Relaxed point defects in HfN2Zn (P3m1)

Each is one defect in a periodic cell, named by the atoms that it adds and removes. Nearby atoms may have rearranged, and its site needn't be the most stable one. Unless it was free, the lattice is the bulk crystal's, which may come from another functional.

Hf in place of one Zn atom (Hf37N72Zn35, charge +2), loosely relaxed in r2SCAN:
144
Lattice="9.7379 -5.6222 -5.2809 0 11.2444 -5.2809 9.7379 5.6222 5.2809" pbc="T T T"
Zn 9.659 3.709 -8.31
Zn 8.042 6.508 -8.311
Hf 11.364 6.568 -8.324
N 9.719 -1.872 -6.399
N 8.112 0.941 -6.392
N 11.36 0.944 -6.389
N 6.491 3.75 -6.395
N 9.738 3.771 -6.379
N 12.98 3.772 -6.379
N 4.868 6.558 -6.391
N 8.134 6.551 -6.38
N 14.585 6.551 -6.38
N 3.236 9.356 -6.399
N 6.496 9.369 -6.388
N 9.756 9.357 -6.38
N 12.963 9.357 -6.38
N 16.224 9.369 -6.388
N 11.36 6.556 -6.307
Hf 9.731 0.014 -5.42
Hf 8.107 2.807 -5.424
Hf 11.358 2.818 -5.426
Hf 6.485 5.615 -5.423
Hf 4.878 8.419 -5.419
Hf 8.12 8.425 -5.425
Hf 14.596 8.424 -5.425
Hf 9.712 5.605 -5.325
Hf 13.005 5.604 -5.323
Hf 11.358 8.457 -5.328
N 8.123 -0.949 -4.075
N 11.362 -0.947 -4.101
N 6.497 1.878 -4.082
N 9.736 1.867 -4.086
N 12.986 1.868 -4.086
N 4.875 4.69 -4.081
N 8.113 4.686 -4.069
N 11.361 4.675 -4.05
N 14.608 4.687 -4.069
N 3.238 7.514 -4.075
N 6.485 7.501 -4.086
N 9.728 7.503 -4.051
N 12.993 7.503 -4.051
N 16.237 7.501 -4.085
N 4.86 10.316 -4.099
N 8.11 10.315 -4.086
N 11.362 10.307 -4.068
N 14.612 10.314 -4.085
N 17.864 10.315 -4.099
N 9.805 -3.783 -4.045
N 1.626 10.391 -4.041
Zn 4.875 0.948 -3.059
Zn 11.359 0.953 -3.052
Zn 3.261 3.747 -3.06
Zn 6.506 9.363 -3.052
Zn 16.212 9.361 -3.05
Zn 6.478 -1.868 -3.04
Zn 9.744 -1.789 -3.031
Zn 12.978 -1.788 -3.031
Zn 8.107 0.945 -3.046
Zn 14.616 0.946 -3.046
Zn 6.49 3.747 -3.041
Zn 9.735 3.715 -3.034
Zn 12.983 3.714 -3.033
Zn 16.229 3.747 -3.041
Zn 1.623 6.547 -3.041
Zn 17.845 6.547 -3.046
Zn 4.873 6.551 -3.046
Zn 8.086 6.573 -3.034
Zn 11.359 6.558 -3.013
Zn 14.633 6.574 -3.033
Zn 3.32 9.335 -3.029
Zn 9.71 9.385 -3.033
Zn 13.009 9.385 -3.033
Zn 4.94 12.132 -3.03
Zn 8.128 12.185 -3.046
Zn 11.36 12.179 -3.042
Zn 14.592 12.182 -3.046
N 1.623 0.939 -1.152
N 8.118 0.938 -1.111
N 11.36 0.937 -1.115
N 14.602 0.938 -1.111
N 4.878 0.955 -1.117
N 17.842 0.954 -1.117
N 6.487 3.746 -1.103
N 9.733 3.748 -1.105
N 12.987 3.748 -1.105
N 16.234 3.746 -1.103
N 3.264 3.75 -1.117
N 4.87 6.563 -1.111
N 8.11 6.558 -1.105
N 11.36 6.561 -1.094
N 14.61 6.558 -1.105
N 6.491 9.372 -1.115
N 9.737 9.376 -1.105
N 12.983 9.376 -1.105
N 8.113 12.18 -1.11
N 11.36 12.186 -1.102
N 9.746 14.978 -1.118
Hf 3.277 -0.019 -0.252
Hf 1.621 2.848 -0.256
Hf 6.506 -0.008 -0.138
Hf 9.737 0 -0.144
Hf 12.98 0.001 -0.144
Hf 16.212 -0.007 -0.139
Hf 4.897 2.826 -0.124
Hf 8.124 2.81 -0.135
Hf 11.358 2.812 -0.143
Hf 14.593 2.81 -0.135
Hf 17.821 2.825 -0.126
Hf 3.248 5.636 -0.139
Hf 6.497 5.628 -0.135
Hf 9.736 5.619 -0.135
Hf 12.981 5.619 -0.135
Hf 16.219 5.628 -0.135
Hf 4.871 8.43 -0.144
Hf 8.116 8.428 -0.143
Hf 11.358 8.43 -0.135
Hf 14.6 8.428 -0.143
Hf 6.492 11.238 -0.143
Hf 9.732 11.23 -0.134
Hf 12.984 11.23 -0.134
Hf 8.102 14.041 -0.139
Hf 11.359 14.019 -0.132
N 3.184 1.839 1.236
N 6.479 1.877 1.207
N 9.74 1.87 1.198
N 12.983 1.869 1.198
N 16.246 1.876 1.207
N 4.864 4.674 1.205
N 8.116 4.686 1.204
N 11.362 4.681 1.196
N 14.608 4.686 1.204
N 6.488 7.501 1.198
N 9.733 7.501 1.196
N 12.99 7.501 1.196
N 8.109 10.312 1.199
N 11.361 10.311 1.205
N 9.746 13.135 1.207
Zn 9.747 3.736 2.221
Zn 12.974 3.734 2.221
Zn 6.506 3.755 2.241
Zn 8.108 6.571 2.221
Zn 11.36 6.557 2.198
Zn 9.721 9.368 2.221
Hf 9.704 5.603 5.031

Zn in place of one Hf atom (Hf35N72Zn37, charge -2), relaxed in r2SCAN:
144
Lattice="9.7379 -5.6222 -5.2809 0 11.2444 -5.2809 9.7379 5.6222 5.2809" pbc="T T T"
Zn 9.738 3.895 -8.381
Zn 8.243 6.483 -8.38
Zn 11.23 6.482 -8.38
N 9.739 -1.877 -6.384
N 8.121 0.94 -6.392
N 11.359 0.939 -6.392
N 6.487 3.747 -6.374
N 12.993 3.746 -6.374
N 9.74 3.754 -6.41
N 4.873 6.566 -6.392
N 8.119 6.561 -6.41
N 11.359 6.561 -6.41
N 14.606 6.566 -6.391
N 3.242 9.376 -6.382
N 6.491 9.371 -6.391
N 9.739 9.381 -6.374
N 12.987 9.369 -6.391
N 16.235 9.376 -6.382
Hf 9.738 -0.016 -5.407
Hf 8.119 2.809 -5.428
Hf 11.358 2.809 -5.429
Hf 6.495 5.623 -5.428
Hf 9.737 5.62 -5.433
Hf 12.981 5.622 -5.43
Hf 4.857 8.439 -5.407
Hf 8.114 8.429 -5.428
Hf 11.361 8.428 -5.429
Hf 14.618 8.439 -5.406
N 8.109 -0.892 -4.07
N 11.372 -0.894 -4.069
N 6.495 1.885 -4.074
N 9.742 1.895 -4.084
N 12.989 1.883 -4.074
N 4.878 4.684 -4.074
N 8.124 4.692 -4.085
N 11.363 4.691 -4.086
N 14.606 4.682 -4.075
N 3.282 7.47 -4.07
N 6.51 7.493 -4.083
N 9.742 7.499 -4.085
N 12.972 7.491 -4.084
N 16.2 7.469 -4.07
N 4.912 10.298 -4.07
N 8.124 10.312 -4.074
N 11.357 10.312 -4.075
N 14.567 10.298 -4.07
N 9.739 -3.624 -4.015
N 1.731 10.248 -4.015
N 17.746 10.248 -4.014
Zn 12.994 3.749 -3.054
Zn 6.501 3.752 -3.055
Zn 9.749 3.759 -3.054
Zn 8.132 6.561 -3.054
Zn 11.356 6.556 -3.055
Zn 9.744 9.381 -3.054
Zn 6.518 -1.889 -3.049
Zn 12.962 -1.896 -3.049
Zn 9.74 -1.835 -3.027
Zn 4.88 0.924 -3.033
Zn 14.607 0.919 -3.033
Zn 8.114 0.96 -3.042
Zn 11.376 0.958 -3.042
Zn 3.241 3.762 -3.033
Zn 16.248 3.759 -3.035
Zn 4.889 6.545 -3.041
Zn 14.594 6.54 -3.041
Zn 1.625 6.588 -3.049
Zn 17.862 6.587 -3.05
Zn 16.195 9.349 -3.026
Zn 3.282 9.35 -3.027
Zn 6.519 9.371 -3.041
Zn 12.961 9.369 -3.042
Zn 4.841 12.171 -3.049
Zn 8.101 12.19 -3.033
Zn 11.38 12.191 -3.034
Zn 14.637 12.173 -3.049
N 1.684 0.975 -1.162
N 17.791 0.975 -1.163
N 9.738 14.921 -1.16
N 4.865 0.931 -1.098
N 8.113 0.94 -1.105
N 11.364 0.94 -1.105
N 14.613 0.931 -1.098
N 6.485 3.747 -1.115
N 12.993 3.747 -1.114
N 3.236 3.751 -1.098
N 9.739 3.75 -1.114
N 16.242 3.751 -1.099
N 4.868 6.56 -1.105
N 8.115 6.563 -1.114
N 11.364 6.563 -1.114
N 14.611 6.561 -1.104
N 6.493 9.377 -1.105
N 9.74 9.383 -1.113
N 12.986 9.377 -1.105
N 8.11 12.194 -1.097
N 11.368 12.194 -1.098
Hf 3.173 -0.006 -0.111
Hf 6.471 -0.006 -0.13
Hf 9.738 0.003 -0.127
Hf 13.005 -0.007 -0.13
Hf 16.302 -0.006 -0.11
Hf 1.584 2.749 -0.112
Hf 17.892 2.749 -0.113
Hf 4.845 2.795 -0.146
Hf 8.106 2.807 -0.145
Hf 11.37 2.807 -0.144
Hf 14.632 2.795 -0.147
Hf 3.233 5.604 -0.13
Hf 6.485 5.615 -0.146
Hf 9.739 5.622 -0.138
Hf 12.992 5.616 -0.144
Hf 16.245 5.605 -0.131
Hf 4.872 8.43 -0.124
Hf 8.117 8.442 -0.145
Hf 11.361 8.442 -0.145
Hf 14.606 8.431 -0.123
Hf 6.498 11.265 -0.13
Hf 9.738 11.274 -0.147
Hf 12.978 11.265 -0.13
Hf 8.147 14.119 -0.11
Hf 11.327 14.119 -0.112
N 3.241 1.872 1.199
N 6.491 1.88 1.203
N 9.74 1.868 1.19
N 12.99 1.88 1.203
N 16.239 1.874 1.2
N 4.871 4.685 1.203
N 8.113 4.686 1.189
N 11.368 4.686 1.189
N 14.611 4.687 1.203
N 6.486 7.504 1.189
N 9.741 7.504 1.188
N 12.996 7.505 1.19
N 8.122 10.312 1.203
N 11.363 10.312 1.203
N 9.741 13.129 1.201
Zn 6.486 3.744 2.243
Zn 9.739 3.712 2.205
Zn 12.999 3.748 2.242
Zn 8.084 6.576 2.203
Zn 11.394 6.576 2.203
Zn 9.746 9.38 2.241
Zn 9.737 5.622 4.5

One Zn vacancy (Hf36N72Zn35, charge -2), relaxed in r2SCAN:
143
Lattice="9.7379 -5.6222 -5.2809 0 11.2444 -5.2809 9.7379 5.6222 5.2809" pbc="T T T"
Zn 9.796 3.763 -8.317
Zn 8.157 6.596 -8.318
N 9.753 -1.866 -6.381
N 8.117 0.938 -6.376
N 11.361 0.937 -6.375
N 6.493 3.749 -6.37
N 9.742 3.735 -6.381
N 12.98 3.735 -6.38
N 4.871 6.562 -6.376
N 8.106 6.57 -6.381
N 14.615 6.57 -6.381
N 3.26 9.382 -6.381
N 6.492 9.372 -6.375
N 9.725 9.375 -6.381
N 12.996 9.375 -6.382
N 16.229 9.371 -6.375
N 11.361 6.558 -6.319
Hf 9.739 -0.019 -5.406
Hf 8.122 2.811 -5.4
Hf 11.36 2.803 -5.392
Hf 6.499 5.623 -5.4
Hf 9.77 5.638 -5.449
Hf 12.949 5.638 -5.448
Hf 4.856 8.439 -5.406
Hf 8.11 8.432 -5.392
Hf 11.359 8.392 -5.449
Hf 14.608 8.431 -5.392
N 9.648 -3.698 -4.148
N 8.107 -0.923 -4.076
N 11.362 -0.935 -4.051
N 6.49 1.874 -4.066
N 9.738 1.879 -4.06
N 12.987 1.878 -4.06
N 4.87 4.682 -4.066
N 8.111 4.683 -4.067
N 11.362 4.677 -4.061
N 14.614 4.682 -4.066
N 3.257 7.482 -4.075
N 6.497 7.494 -4.06
N 9.732 7.502 -4.063
N 12.991 7.502 -4.062
N 16.228 7.494 -4.06
N 1.623 10.204 -4.148
N 4.873 10.307 -4.051
N 8.12 10.308 -4.06
N 11.362 10.317 -4.065
N 14.603 10.307 -4.06
N 17.85 10.306 -4.051
Zn 6.515 -1.888 -3.037
Zn 9.726 -1.942 -3.036
Zn 12.995 -1.941 -3.036
Zn 4.867 0.917 -3.028
Zn 8.12 0.924 -3.032
Zn 11.361 0.918 -3.026
Zn 14.607 0.924 -3.032
Zn 6.502 3.748 -3.042
Zn 16.226 3.747 -3.042
Zn 3.23 3.752 -3.028
Zn 9.738 3.765 -3.033
Zn 12.985 3.764 -3.032
Zn 8.132 6.546 -3.033
Zn 14.591 6.545 -3.032
Zn 1.625 6.583 -3.037
Zn 4.866 6.561 -3.032
Zn 11.361 6.556 -3.047
Zn 17.86 6.559 -3.032
Zn 3.189 9.386 -3.036
Zn 6.48 9.375 -3.026
Zn 9.756 9.36 -3.032
Zn 12.966 9.36 -3.031
Zn 16.242 9.373 -3.026
Zn 4.823 12.219 -3.037
Zn 8.108 12.184 -3.032
Zn 11.363 12.176 -3.041
Zn 14.614 12.183 -3.032
N 1.622 0.938 -1.056
N 4.868 0.92 -1.1
N 8.115 0.936 -1.095
N 11.36 0.938 -1.09
N 14.606 0.935 -1.095
N 17.854 0.919 -1.1
N 3.23 3.756 -1.1
N 6.521 3.766 -1.112
N 9.745 3.753 -1.093
N 12.976 3.753 -1.093
N 16.201 3.765 -1.112
N 4.867 6.561 -1.095
N 8.122 6.565 -1.094
N 11.361 6.561 -1.102
N 14.6 6.566 -1.093
N 6.49 9.371 -1.09
N 9.737 9.363 -1.093
N 12.985 9.363 -1.092
N 11.361 12.149 -1.11
N 8.112 12.184 -1.095
N 9.722 15.004 -1.099
Hf 4.85 2.797 -0.177
Hf 17.87 2.796 -0.176
Hf 11.359 14.078 -0.177
Hf 6.477 0.002 -0.125
Hf 9.736 -0.013 -0.118
Hf 12.982 -0.013 -0.119
Hf 16.241 0.001 -0.125
Hf 8.11 2.806 -0.126
Hf 11.36 2.806 -0.115
Hf 14.609 2.806 -0.127
Hf 3.243 5.604 -0.125
Hf 6.488 5.616 -0.125
Hf 9.739 5.621 -0.123
Hf 12.981 5.621 -0.123
Hf 16.232 5.616 -0.126
Hf 4.859 8.434 -0.118
Hf 8.112 8.432 -0.116
Hf 11.36 8.429 -0.123
Hf 14.608 8.432 -0.114
Hf 6.482 11.245 -0.119
Hf 9.738 11.246 -0.126
Hf 12.982 11.247 -0.125
Hf 8.124 14.061 -0.125
Hf 0.033 0.017 -0.014
Hf 3.209 0.017 -0.014
Hf 1.622 2.766 -0.014
N 3.336 1.925 1.133
N 6.51 1.876 1.204
N 9.741 1.88 1.216
N 12.983 1.88 1.215
N 16.213 1.876 1.204
N 4.879 4.699 1.205
N 8.115 4.686 1.211
N 11.362 4.694 1.222
N 14.61 4.686 1.211
N 6.498 7.496 1.215
N 9.746 7.494 1.222
N 12.98 7.495 1.222
N 8.118 10.304 1.214
N 11.362 10.311 1.211
N 9.73 13.104 1.205
Zn 6.471 3.733 2.244
Zn 9.726 3.761 2.253
Zn 12.998 3.76 2.253
Zn 8.121 6.54 2.253
Zn 11.362 6.558 2.288
Zn 9.757 9.373 2.253
